Relaxed structures from a DFT study of these cases:
- a regular Si-Si bond with added H near the interface of SiO2 on Si(001)
- a regular Si-Si bond near the interface of SiO2 on Si(001)

They can include metastable forms and reference structures, such as a clean host or a free molecule. Learned potentials proposed many of the starting structures, and made any amorphous part.

A periodic cell (H7O86Si166, charge +1), relaxed in HSE06:
259
Lattice="12.1738 0 0 0 12.1738 0 -0.3008 0.1299 29.8115" pbc="T T T"
O 0.974 8.339 0.008
O 5.962 6.094 0.108
Si 9.371 11.282 0.106
O 3.797 1.347 0.245
Si 2.472 8.957 0.396
O 10.425 10.121 0.474
Si 2.255 0.887 0.551
Si 4.474 5.57 0.635
Si 11.73 7.717 0.633
Si 7.132 10.593 0.634
Si 5.265 1.916 0.679
H 10.784 3.631 0.7
Si 7.438 6.67 0.653
Si 0.174 4.056 0.832
O 9.913 0.329 1.014
Si 9.177 3.204 1.047
Si 2.329 10.969 1.695
Si 3.529 7.362 1.828
Si 6.12 0.096 1.923
Si 7.204 8.621 1.94
Si 10.909 9.463 1.919
Si 1.209 2.382 2.035
Si 4.834 3.745 2.053
Si 8.367 5.079 2.094
Si 12.139 5.98 2.062
Si 9.671 1.334 2.273
Si 5.332 8.029 3.247
Si 0.52 10.429 3.171
Si 4.184 11.571 3.151
Si 1.813 6.697 3.316
Si 9.049 9.102 3.33
Si 2.984 3.149 3.373
Si 6.62 4.294 3.445
Si 10.264 5.552 3.408
Si 7.791 0.67 3.468
Si 11.59 1.82 3.467
Si 3.579 1.216 4.593
Si 1.139 8.59 4.578
Si 4.761 9.819 4.639
Si 10.884 3.693 4.723
Si 2.38 4.936 4.745
Si 5.988 6.204 4.659
Si 8.448 10.95 4.693
Si -0.039 12.126 4.724
Si 7.221 2.489 4.803
Si 9.665 7.359 4.764
Si 1.789 0.625 6.025
Si 5.354 1.84 6.045
Si 11.532 7.985 6.031
Si 2.945 9.184 5.995
Si 6.598 10.372 6.029
Si 9.071 3.083 6.098
Si 0.536 4.323 6.063
Si 4.211 5.546 6.065
Si 7.811 6.746 6.062
Si 10.27 11.57 6.052
Si 9.678 1.237 7.407
Si 1.152 2.466 7.375
Si 4.788 3.687 7.393
Si 8.435 4.918 7.421
Si -0.066 6.151 7.401
Si 3.573 7.374 7.393
Si 7.213 8.565 7.418
Si 10.886 9.77 7.424
Si 2.364 10.987 7.395
Si 6.002 12.2 7.396
Si 7.834 0.647 8.744
Si 11.502 1.869 8.747
Si 2.965 3.089 8.744
Si 6.609 4.284 8.765
Si 10.277 5.533 8.753
Si 1.76 6.74 8.755
Si 5.397 7.948 8.776
Si 9.05 9.156 8.775
Si 0.536 10.406 8.763
Si 4.18 11.59 8.756
Si -0.07 0.065 10.118
Si 3.569 1.26 10.097
Si 7.241 2.47 10.116
Si 10.903 3.703 10.106
Si 2.379 4.91 10.112
Si 5.992 6.103 10.136
Si 9.643 7.316 10.135
Si 1.127 8.561 10.095
Si 4.791 9.778 10.118
Si 8.443 11.006 10.105
Si 5.399 1.858 11.445
Si 2.954 9.147 11.439
Si 1.751 0.672 11.479
Si 9.069 3.113 11.464
Si 0.574 4.285 11.468
Si 4.175 5.503 11.519
Si 7.821 6.687 11.506
Si 11.483 7.936 11.455
Si 6.616 10.408 11.46
Si 10.265 11.637 11.455
Si 6.003 0.062 12.823
Si 9.684 1.308 12.818
Si 4.811 3.647 12.847
Si -0.029 6.11 12.802
Si 3.535 7.356 12.847
Si 7.192 8.559 12.779
Si 10.837 9.776 12.761
Si 2.337 10.97 12.76
Si 1.191 2.493 12.887
Si 8.449 4.872 12.914
Si 8.993 9.21 14.106
Si 0.506 10.33 14.079
Si 4.145 11.563 14.117
Si 7.833 0.76 14.156
Si 11.501 1.91 14.203
Si 10.361 5.518 14.175
Si 1.741 6.703 14.239
Si 5.378 7.987 14.153
Si 3.054 3.02 14.281
Si 6.582 4.231 14.274
Si 9.724 7.412 15.414
Si 8.376 11.076 15.424
Si -0.095 12.158 15.404
Si 5.98 6.173 15.476
Si 1.059 8.552 15.546
Si 4.778 9.794 15.529
Si 3.595 1.105 15.614
Si 10.927 3.719 15.625
Si 2.508 4.901 15.592
Si 7.15 2.399 15.745
Si 7.948 6.604 16.632
Si 10.288 11.441 16.709
Si 1.781 0.104 16.791
Si 2.841 9.358 16.804
Si 6.444 10.936 16.756
Si 8.892 3.567 16.876
Si 0.687 4.325 16.917
Si 11.256 8.465 16.867
Si 5.537 1.047 16.99
Si 4.312 5.578 17
O 8.299 5.078 17.103
O 10.743 9.959 17.23
O 2.332 10.825 17.301
O 0.401 5.776 17.591
H 4.801 4.349 17.692
H 10.046 0.149 17.88
O 7.855 7.643 17.883
O 3.088 8.424 18.139
O 6.881 10.165 18.148
O 1.268 0.766 18.183
O 1.054 3.345 18.167
O 9.229 3.122 18.415
O 11.347 7.843 18.371
Si 4.157 7.303 18.639
Si 11.712 6.35 18.828
Si 7.035 8.686 18.793
O 5.551 8.072 18.943
Si 1.589 2.092 19.029
O 10.376 5.474 18.984
Si 4.603 1.335 19.201
O 3.199 2.186 19.223
Si 9.675 4.156 19.588
O 4.313 12.02 19.811
O 3.734 6.72 20.118
O 5.624 2.117 20.185
O 0.422 6.342 20.158
O 7.839 8.833 20.181
O 0.787 1.978 20.43
O 8.415 4.644 20.442
O 10.765 3.412 20.478
H 2.132 10.996 20.614
O 6.089 5.735 20.798
O 10.59 0.874 21.123
O 7.996 1.462 21.078
H 2.412 7.974 21.073
O 8.724 11.147 21.128
Si 3.463 11.39 21.066
Si 11.539 2.194 21.164
Si 4.716 6.36 21.377
Si 6.549 2.023 21.505
Si 7.276 4.922 21.524
Si 8.129 9.697 21.515
Si 9.115 0.442 21.642
Si 0.551 6.951 21.642
O 1.72 8.054 21.734
O 4.223 10.109 21.695
O 6.724 3.514 22.101
O 11.334 7.646 22.051
O 3.351 0.351 22.219
O 5.055 7.7 22.199
O 4.019 5.238 22.303
O 6.736 9.803 22.312
O 9.207 9.024 22.49
O 5.86 1.084 22.641
O 0.809 5.684 22.614
Si 5.247 9.255 22.587
O 11.777 2.643 22.7
O 7.778 5.814 22.78
Si 4.337 1.144 23.212
O 3.896 2.69 23.171
O 9.985 4.573 23.199
Si 10.396 8.233 23.206
O 9.042 0.543 23.259
Si 3.889 4.239 23.564
Si 11.018 3.509 23.833
Si 8.97 5.645 23.856
Si 1.094 5.313 24.147
O 9.738 7.039 24.089
O 11.282 9.147 24.215
O 5.005 9.416 24.191
O 2.48 4.526 24.283
O 11.292 0.234 24.484
Si 9.849 0.945 24.585
O 4.242 0.476 24.695
O 10.119 2.527 24.745
O -0.064 4.321 24.705
O 5.057 4.515 24.66
O 1.147 6.671 25.005
O 1.697 12.008 24.972
O 4.815 7.047 25.159
O 8.43 5.11 25.278
Si 5.444 8.503 25.454
O 7.068 8.487 25.618
Si 0.222 12.152 25.616
Si 4.963 5.603 25.85
Si 11.191 9.369 25.821
Si 3.088 12.28 25.764
O 9.04 0.472 25.882
O 9.603 9.421 26.103
O -0.233 10.738 26.297
Si 1.131 7.37 26.452
O 2.272 8.513 26.503
O 0.315 1.3 26.592
O 11.879 8.127 26.622
Si 8.09 9.256 26.614
Si 7.771 5.061 26.736
O 6.3 5.712 26.74
O 3.31 11.001 26.721
O 2.909 1.375 26.768
O 3.714 5.212 26.78
O 7.476 10.74 26.824
O 4.824 8.981 26.878
O 7.489 3.535 27.188
Si 3.328 9.479 27.245
Si 8.267 12.104 27.163
Si 1.555 1.92 27.469
O 1.757 3.542 27.622
O 1.404 6.194 27.557
O 7.219 1.017 27.728
Si 2.493 4.997 27.794
O 8.732 5.849 27.786
O 8.193 8.46 28.018
Si 7.173 2.492 28.358
O 9.308 11.79 28.363
Si 8.746 7.144 28.786
O 3.021 9.39 28.839
O 1.246 1.245 28.918
O 5.763 2.592 29.153
H 0.072 4.357 29.191
H 6.048 10.505 29.203
O 3.141 5.169 29.279
O 10.267 7.399 29.352
O 8.349 2.761 29.45

A periodic cell (H7O86Si166, net moment 1 μB), relaxed in HSE06:
259
Lattice="12.1738 0 0 0 12.1738 0 -0.3008 0.1299 29.8115" pbc="T T T"
O 0.982 8.348 0.002
H 10.422 3.757 0.111
O 5.985 6.114 0.132
Si 9.357 11.313 0.136
O 3.748 1.321 0.279
Si 2.477 8.959 0.406
O 10.399 10.112 0.43
Si 2.207 0.887 0.594
Si 5.217 1.921 0.637
Si 4.496 5.578 0.636
Si 11.745 7.712 0.637
Si 7.467 6.65 0.706
Si 7.128 10.607 0.661
Si 9.242 3.225 0.839
Si 0.779 4.246 0.835
O 9.971 0.286 1.087
Si 2.32 10.968 1.712
Si 3.525 7.359 1.833
Si 6.122 0.136 1.913
Si 10.897 9.475 1.884
Si 4.835 3.744 2.046
Si 7.211 8.626 1.952
Si 1.236 2.406 2.079
Si 8.359 4.978 2.068
Si -0.007 5.976 2.062
Si 9.705 1.441 2.214
Si 5.331 8.036 3.247
Si 0.504 10.435 3.169
Si 4.192 11.594 3.151
Si 1.801 6.732 3.331
Si 9.056 9.126 3.326
Si 7.828 0.734 3.421
Si 3.017 3.128 3.399
Si 6.613 4.304 3.444
Si 10.256 5.534 3.358
Si 11.591 1.859 3.464
Si 3.607 1.22 4.626
Si 1.144 8.616 4.595
Si 4.768 9.836 4.633
Si 10.894 3.721 4.722
Si 2.392 4.949 4.734
Si 5.984 6.209 4.657
Si 9.676 7.353 4.727
Si 8.457 10.998 4.66
Si -0.04 12.153 4.709
Si 7.221 2.503 4.801
Si 1.791 0.635 6.023
Si 7.822 6.758 6.042
Si 11.527 7.99 6.021
Si 2.954 9.211 6
Si 6.616 10.396 6.009
Si 10.276 11.589 6.041
Si 5.378 1.843 6.065
Si 9.079 3.1 6.088
Si 0.547 4.341 6.058
Si 4.211 5.562 6.066
Si 9.685 1.253 7.4
Si 1.158 2.481 7.37
Si 4.796 3.701 7.393
Si 8.442 4.933 7.412
Si -0.057 6.165 7.398
Si 3.578 7.391 7.391
Si 7.225 8.581 7.398
Si 10.884 9.781 7.411
Si 2.37 11.006 7.401
Si 6.018 12.204 7.405
Si 7.849 0.656 8.747
Si 11.509 1.882 8.742
Si 2.972 3.101 8.741
Si 10.285 5.544 8.747
Si 6.618 4.3 8.761
Si 1.765 6.756 8.754
Si 5.409 7.965 8.764
Si 9.054 9.168 8.768
Si 0.536 10.415 8.756
Si 4.189 11.603 8.759
Si -0.065 0.076 10.113
Si 3.577 1.273 10.097
Si 7.249 2.482 10.112
Si 10.909 3.715 10.103
Si 2.385 4.922 10.107
Si 6.001 6.119 10.131
Si 9.649 7.326 10.129
Si 1.13 8.574 10.094
Si 4.799 9.788 10.115
Si 8.453 11.015 10.105
Si 5.408 1.871 11.444
Si 2.961 9.157 11.436
Si 1.757 0.681 11.476
Si 9.076 3.123 11.463
Si 0.581 4.296 11.465
Si 4.182 5.516 11.513
Si 7.829 6.698 11.503
Si 11.488 7.945 11.453
Si 6.623 10.419 11.458
Si 10.274 11.646 11.456
Si 6.01 0.072 12.822
Si 9.69 1.317 12.817
Si 4.818 3.66 12.844
Si -0.024 6.119 12.8
Si 3.541 7.365 12.844
Si 7.199 8.569 12.777
Si 10.845 9.785 12.761
Si 2.344 10.98 12.758
Si 1.197 2.502 12.885
Si 8.456 4.881 12.913
Si 5.385 7.996 14.15
Si 9.001 9.218 14.105
Si 0.515 10.337 14.078
Si 4.152 11.573 14.117
Si 7.84 0.768 14.157
Si 11.507 1.918 14.203
Si 10.368 5.524 14.175
Si 1.747 6.711 14.238
Si 3.061 3.029 14.279
Si 6.589 4.24 14.274
Si 9.732 7.419 15.413
Si 8.383 11.083 15.425
Si -0.089 12.164 15.402
Si 5.987 6.182 15.475
Si 1.066 8.559 15.547
Si 4.786 9.802 15.527
Si 3.6 1.114 15.615
Si 10.933 3.725 15.628
Si 2.511 4.909 15.593
Si 7.155 2.407 15.747
Si 7.956 6.611 16.629
Si 10.296 11.446 16.709
Si 1.785 0.111 16.79
Si 2.849 9.367 16.802
Si 6.451 10.94 16.758
Si 8.896 3.575 16.879
Si 0.693 4.329 16.922
Si 11.263 8.47 16.867
Si 5.541 1.05 16.992
Si 4.318 5.587 16.998
O 8.305 5.086 17.106
O 10.752 9.966 17.233
O 2.34 10.834 17.302
O 0.403 5.776 17.603
H 4.806 4.361 17.696
H 10.055 0.153 17.881
O 7.864 7.649 17.882
O 3.099 8.436 18.14
O 1.268 0.768 18.185
O 1.065 3.348 18.172
O 6.889 10.17 18.153
O 9.228 3.13 18.421
O 11.35 7.847 18.372
Si 4.166 7.31 18.638
Si 11.711 6.354 18.834
Si 7.045 8.691 18.794
O 5.562 8.075 18.947
Si 1.592 2.091 19.034
O 10.374 5.48 18.993
Si 4.605 1.323 19.204
O 3.202 2.176 19.232
Si 9.677 4.16 19.596
O 4.316 12.007 19.815
O 3.742 6.724 20.114
O 5.627 2.102 20.19
O 0.416 6.348 20.167
O 7.851 8.831 20.182
O 0.788 1.979 20.435
O 10.771 3.413 20.48
O 8.421 4.642 20.46
H 2.136 10.98 20.611
O 6.094 5.723 20.806
O 10.591 0.873 21.121
O 7.994 1.438 21.082
H 2.405 7.962 21.088
O 8.748 11.13 21.141
Si 3.465 11.375 21.069
Si 11.54 2.194 21.171
Si 4.719 6.355 21.375
Si 6.549 2.004 21.512
Si 7.277 4.909 21.541
Si 8.135 9.687 21.523
Si 9.122 0.432 21.651
Si 0.538 6.947 21.656
O 1.712 8.046 21.748
O 4.219 10.094 21.703
O 6.728 3.496 22.104
O 11.321 7.641 22.064
O 3.347 0.333 22.222
O 5.063 7.692 22.2
O 4.005 5.232 22.284
O 6.732 9.807 22.3
O 9.189 8.998 22.511
O 5.856 1.065 22.646
O 0.789 5.676 22.621
Si 5.252 9.245 22.595
O 11.771 2.636 22.708
O 7.768 5.793 22.805
O 3.897 2.679 23.138
Si 4.33 1.132 23.214
O 9.969 4.55 23.22
Si 10.383 8.213 23.228
O 9.05 0.538 23.264
Si 3.883 4.225 23.542
Si 11.012 3.493 23.851
Si 8.956 5.619 23.888
O 9.732 7.013 24.107
Si 1.09 5.298 24.152
O 11.271 9.13 24.23
O 5.026 9.404 24.198
O 2.468 4.494 24.251
O 11.288 0.215 24.503
Si 9.846 0.925 24.605
O 5.059 4.502 24.625
O 4.228 0.483 24.701
O -0.07 4.311 24.714
O 10.122 2.507 24.764
O 1.162 6.652 25.01
O 1.693 11.993 24.985
O 4.838 7.03 25.14
O 8.417 5.078 25.305
Si 5.461 8.482 25.462
O 7.084 8.46 25.63
Si 0.221 12.139 25.636
Si 4.959 5.58 25.828
Si 11.193 9.35 25.841
Si 3.084 12.267 25.779
O 9.022 0.445 25.885
O 9.609 9.393 26.13
O -0.231 10.72 26.311
Si 1.143 7.348 26.463
O 2.284 8.492 26.509
O 0.314 1.288 26.606
O 11.891 8.106 26.624
Si 8.094 9.232 26.642
O 3.676 5.192 26.702
O 6.278 5.665 26.742
O 3.329 10.973 26.704
O 2.899 1.342 26.799
Si 7.761 5.038 26.775
O 7.473 10.711 26.826
O 4.833 8.951 26.882
Si 8.205 12.108 27.16
O 7.506 3.525 27.266
Si 3.34 9.459 27.254
Si 1.549 1.902 27.504
O 7.08 0.997 27.598
O 1.776 3.522 27.634
O 1.409 6.172 27.562
Si 2.51 4.981 27.784
O 8.716 5.861 27.792
O 8.185 8.45 28.047
Si 7.029 2.427 28.34
O 9.223 11.878 28.394
Si 8.753 7.137 28.821
O 3.029 9.39 28.843
O 1.214 1.233 28.944
O 5.556 2.557 29.01
O 3.245 5.191 29.212
H 6.063 10.518 29.218
H -0.077 4.248 29.281
O 10.287 7.397 29.343
O 8.045 2.497 29.577

A periodic cell (H7O86Si166, net moment 1 μB), relaxed in HSE06:
259
Lattice="12.1738 0 0 0 12.1738 0 -0.3008 0.1299 29.8115" pbc="T T T"
O 0.989 8.329 0.027
O 5.998 6.079 0.134
Si 9.396 11.316 0.155
O 3.813 1.366 0.251
Si 2.482 8.949 0.42
O 10.448 10.139 0.485
Si 2.271 0.903 0.58
Si 4.507 5.558 0.645
Si 11.742 7.689 0.641
Si 5.288 1.922 0.692
Si 9.593 3.486 0.651
Si 7.49 6.599 0.708
Si 7.162 10.596 0.671
Si 12.03 3.853 0.824
O 9.987 0.331 1.081
Si 2.343 10.973 1.707
Si 3.538 7.342 1.834
Si 6.132 0.104 1.937
Si 7.232 8.596 1.943
Si 10.927 9.456 1.919
Si 1.202 2.41 2.035
Si 12.115 5.872 1.993
Si 4.85 3.74 2.074
Si 8.422 4.94 2.092
Si 9.711 1.464 2.213
Si 5.346 8.023 3.244
Si 0.528 10.429 3.176
Si 4.196 11.575 3.161
Si 1.778 6.656 3.268
Si 9.063 9.118 3.334
Si 7.828 0.745 3.42
Si 2.983 3.152 3.365
Si 6.647 4.288 3.444
Si 10.263 5.574 3.395
Si 11.613 1.838 3.476
Si 3.579 1.224 4.592
Si 1.143 8.565 4.553
Si 4.773 9.817 4.635
Si 10.898 3.718 4.717
Si 2.385 4.94 4.737
Si 6.007 6.199 4.65
Si 8.466 10.999 4.655
Si 12.123 12.129 4.723
Si 7.22 2.495 4.815
Si 9.675 7.369 4.763
Si 1.786 0.627 6.017
Si 5.355 1.838 6.047
Si 4.22 5.551 6.05
Si 11.541 7.988 6.027
Si 2.948 9.173 5.977
Si 6.619 10.393 6.003
Si 9.085 3.092 6.09
Si 0.544 4.329 6.063
Si 7.822 6.754 6.058
Si 10.271 11.574 6.053
Si 9.684 1.245 7.403
Si 1.157 2.47 7.372
Si 4.792 3.692 7.385
Si 8.445 4.923 7.416
Si -0.056 6.157 7.4
Si 3.583 7.374 7.384
Si 7.225 8.58 7.402
Si 10.892 9.771 7.42
Si 2.366 10.982 7.379
Si 6.006 12.2 7.392
Si 7.84 0.65 8.738
Si 11.509 1.872 8.744
Si 2.971 3.091 8.739
Si 10.286 5.537 8.749
Si 4.182 11.585 8.746
Si 6.615 4.288 8.757
Si 1.769 6.744 8.751
Si 5.407 7.958 8.763
Si 9.056 9.158 8.771
Si 0.542 10.41 8.757
Si -0.063 0.068 10.114
Si 3.574 1.258 10.088
Si 7.245 2.473 10.11
Si 10.909 3.706 10.103
Si 2.384 4.912 10.107
Si 6 6.109 10.126
Si 9.648 7.317 10.132
Si 1.134 8.564 10.09
Si 4.795 9.779 10.112
Si 8.45 11.009 10.099
Si 5.403 1.857 11.44
Si 11.489 7.937 11.45
Si 2.959 9.148 11.436
Si 1.758 0.673 11.476
Si 9.073 3.114 11.46
Si 0.58 4.287 11.465
Si 4.182 5.506 11.51
Si 7.826 6.687 11.502
Si 6.62 10.409 11.453
Si 10.271 11.638 11.451
Si 6.007 0.061 12.819
Si 9.689 1.309 12.815
Si 4.814 3.649 12.84
Si -0.025 6.111 12.798
Si 3.54 7.356 12.842
Si 7.196 8.559 12.773
Si 10.842 9.777 12.757
Si 2.342 10.971 12.757
Si 1.197 2.494 12.885
Si 8.453 4.871 12.912
Si 5.383 7.985 14.148
Si 8.998 9.209 14.101
Si 0.511 10.329 14.076
Si 4.151 11.563 14.115
Si 7.837 0.758 14.153
Si 11.506 1.911 14.201
Si 10.366 5.516 14.173
Si 1.745 6.703 14.236
Si 3.06 3.022 14.28
Si 6.584 4.229 14.271
Si 9.726 7.41 15.41
Si 8.38 11.073 15.421
Si -0.092 12.156 15.401
Si 5.983 6.171 15.473
Si 1.063 8.55 15.543
Si 4.783 9.791 15.525
Si 3.599 1.105 15.614
Si 10.934 3.719 15.626
Si 2.51 4.902 15.592
Si 7.151 2.394 15.742
Si 7.951 6.6 16.629
Si 10.293 11.437 16.706
Si 1.783 0.102 16.787
Si 2.846 9.357 16.799
Si 6.449 10.928 16.755
Si 8.894 3.563 16.869
Si 0.694 4.322 16.923
Si 11.259 8.46 16.863
Si 5.539 1.037 16.991
Si 4.315 5.579 17
O 8.302 5.074 17.099
O 10.749 9.956 17.23
O 2.339 10.824 17.297
O 0.409 5.765 17.616
H 4.804 4.352 17.696
H 10.051 0.142 17.878
O 7.856 7.633 17.886
O 3.094 8.426 18.137
O 6.888 10.157 18.148
O 1.267 0.755 18.184
O 1.071 3.334 18.166
O 9.225 3.113 18.409
O 11.343 7.835 18.367
Si 4.16 7.303 18.641
Si 11.703 6.344 18.836
Si 7.041 8.68 18.795
O 5.555 8.07 18.949
Si 1.593 2.079 19.032
O 10.366 5.467 18.982
Si 4.607 1.308 19.207
O 3.202 2.159 19.234
Si 9.667 4.146 19.584
O 4.32 11.993 19.824
O 3.729 6.724 20.119
O 5.632 2.09 20.187
O 0.39 6.346 20.18
O 7.847 8.824 20.183
O 0.784 1.972 20.429
O 8.402 4.63 20.434
O 10.76 3.402 20.471
H 2.134 10.979 20.616
O 6.074 5.718 20.793
O 10.592 0.867 21.132
O 7.998 1.44 21.098
H 2.395 7.959 21.077
O 8.74 11.128 21.137
Si 3.462 11.37 21.079
Si 11.537 2.191 21.167
Si 4.707 6.351 21.379
Si 6.548 2.004 21.514
Si 7.266 4.908 21.52
Si 8.125 9.685 21.522
Si 9.122 0.424 21.659
Si 0.526 6.96 21.662
O 1.701 8.06 21.733
O 4.205 10.089 21.727
O 6.72 3.499 22.098
O 11.316 7.659 22.08
O 3.344 0.337 22.223
O 5.057 7.686 22.205
O 3.998 5.229 22.293
O 6.72 9.807 22.294
O 9.174 9.001 22.518
O 5.853 1.07 22.649
O 0.789 5.698 22.636
Si 5.247 9.239 22.606
O 11.779 2.651 22.697
O 7.767 5.804 22.77
Si 4.328 1.133 23.218
O 3.886 2.677 23.151
O 9.967 4.557 23.195
Si 10.365 8.218 23.242
O 9.056 0.514 23.273
Si 3.868 4.225 23.553
Si 11.008 3.503 23.835
Si 8.943 5.616 23.863
O 9.714 7.009 24.107
Si 1.08 5.309 24.165
O 5.037 9.392 24.212
O 2.454 4.497 24.262
O 11.236 9.136 24.256
O 11.32 0.233 24.483
Si 9.869 0.925 24.597
O 5.034 4.5 24.645
O 4.236 0.47 24.699
O 10.117 2.512 24.739
O -0.086 4.323 24.712
O 1.156 6.655 25.035
O 1.702 11.983 24.994
O 4.844 7.028 25.169
O 8.377 5.049 25.258
Si 5.462 8.483 25.488
Si 0.228 12.141 25.637
O 7.081 8.475 25.69
Si 3.092 12.27 25.784
O 9.089 0.443 25.901
Si 4.946 5.573 25.852
Si 11.175 9.356 25.867
O 9.597 9.39 26.185
O -0.246 10.732 26.314
Si 1.137 7.357 26.485
O 2.276 8.503 26.522
O 0.323 1.289 26.609
O 11.887 8.118 26.644
O 3.67 5.204 26.747
Si 8.076 9.277 26.694
O 3.329 10.988 26.73
O 2.911 1.367 26.777
Si 7.785 5.093 26.755
O 6.268 5.628 26.755
O 7.473 10.773 26.824
O 4.824 8.96 26.899
Si 8.267 12.131 27.181
Si 3.332 9.469 27.268
O 7.651 3.618 27.382
Si 1.561 1.908 27.497
O 1.761 3.528 27.641
O 8.731 6.072 27.626
O 1.402 6.185 27.59
O 7.215 1.074 27.657
Si 2.492 4.985 27.817
O 8.142 8.569 28.145
Si 7.258 2.48 28.448
O 9.282 11.834 28.404
Si 8.743 7.202 28.806
O 1.265 1.216 28.934
O 3.025 9.391 28.857
O 5.812 2.599 29.184
H -0.029 4.217 29.232
H 6.099 10.537 29.221
O 3.194 5.163 29.268
O 10.276 7.46 29.331
H 9.493 4.672 29.404
O 8.407 2.501 29.58
